Relaxed structures from a DFT study of the reaction CH3CCHCCH3* → CH3CCHCCH2* + H* on Al-terminated θ-CuAl2(001) precovered with 10.9 O per nm²

They can include metastable forms and reference structures, such as a clean host or a free molecule. Learned potentials proposed many of the starting structures, and made any amorphous part.

A slab (Al64Cu24O16), relaxed in rev-vdW-DF2 with the first 48 atoms held:
104
Lattice="12.0884 0 0 0 12.0884 0 0 0 25" pbc="T T F"
Al 3.979 0.957 6
Al 10.023 0.957 6
Al 0.957 2.065 6
Al 7.001 2.065 6
Al 5.088 3.979 6
Al 11.132 3.979 6
Al 2.065 5.088 6
Al 8.11 5.088 6
Al 3.979 7.001 6
Al 10.023 7.001 6
Al 0.957 8.11 6
Al 7.001 8.11 6
Al 5.088 10.023 6
Al 11.132 10.023 6
Al 2.065 11.132 6
Al 8.11 11.132 6
Cu 0 0 7.218
Cu 6.044 0 7.218
Cu 3.022 3.022 7.218
Cu 9.066 3.022 7.218
Cu 0 6.044 7.218
Cu 6.044 6.044 7.218
Cu 3.022 9.066 7.218
Cu 9.066 9.066 7.218
Al 2.065 0.957 8.435
Al 8.11 0.957 8.435
Al 5.088 2.065 8.435
Al 11.132 2.065 8.435
Al 0.957 3.979 8.435
Al 7.001 3.979 8.435
Al 3.979 5.088 8.435
Al 10.023 5.088 8.435
Al 2.065 7.001 8.435
Al 8.11 7.001 8.435
Al 5.088 8.11 8.435
Al 11.132 8.11 8.435
Al 0.957 10.023 8.435
Al 7.001 10.023 8.435
Al 3.979 11.132 8.435
Al 10.023 11.132 8.435
Cu 0 0 9.653
Cu 6.044 0 9.653
Cu 3.022 3.022 9.653
Cu 9.066 3.022 9.653
Cu 0 6.044 9.653
Cu 6.044 6.044 9.653
Cu 3.022 9.066 9.653
Cu 9.066 9.066 9.653
Al 0.973 2.092 10.739
Al 7.023 2.1 10.722
Al 5.053 4.001 10.809
Al 2.056 5.08 10.764
Al 7.005 8.026 10.837
Al 2.047 11.07 10.819
Al 8.04 11.133 10.834
Al 10.034 0.942 10.877
Al 3.939 0.978 10.893
Al 11.095 4.046 10.93
Al 8.03 4.991 10.889
Al 3.987 7.045 10.916
Al 9.958 7.01 10.904
Al 1.023 8.085 10.861
Al 11.127 10.041 10.896
Al 5.081 10.061 10.949
Cu 12.058 0.008 12.039
Cu 6.065 0.21 12.018
Cu 3.029 9.092 12.046
Cu 9.119 2.936 12.058
Cu 5.968 5.998 12.075
Cu 11.854 6.214 12.143
Cu 9.132 9.148 12.066
Cu 3.107 3.081 12.225
Al 1.399 4.522 13.324
Al 7.456 1.726 13.435
Al 1.388 1.78 13.411
Al 5.108 4.05 13.547
Al 7.207 7.697 13.612
Al 8.115 4.522 13.704
Al 1.701 10.632 13.664
Al 7.25 10.827 13.69
Al 4.551 11.721 13.716
Al 1.756 7.771 13.773
O 8.069 9.257 13.765
O 0.941 0.142 13.875
O 1.065 6.143 13.904
Al 10.658 3.056 14.086
O 0.393 3.189 14.054
O 8.22 6.32 14.112
Al 10.06 6.335 14.114
O 6.746 3.325 14.181
Al 4.568 6.472 14.338
O 8.116 0.212 14.38
O 0.768 9.224 14.366
Al 4.41 9.175 14.376
O 9.852 4.578 14.544
O 5.683 10.527 14.515
O 3.267 10.729 14.541
O 5.71 7.86 14.584
Al 11.113 9.213 14.709
Al 9.837 0.159 14.828
O 3.275 7.716 14.757
O 10.41 1.707 15.128
O 10.597 7.647 15.07
O 10.467 10.717 15.138
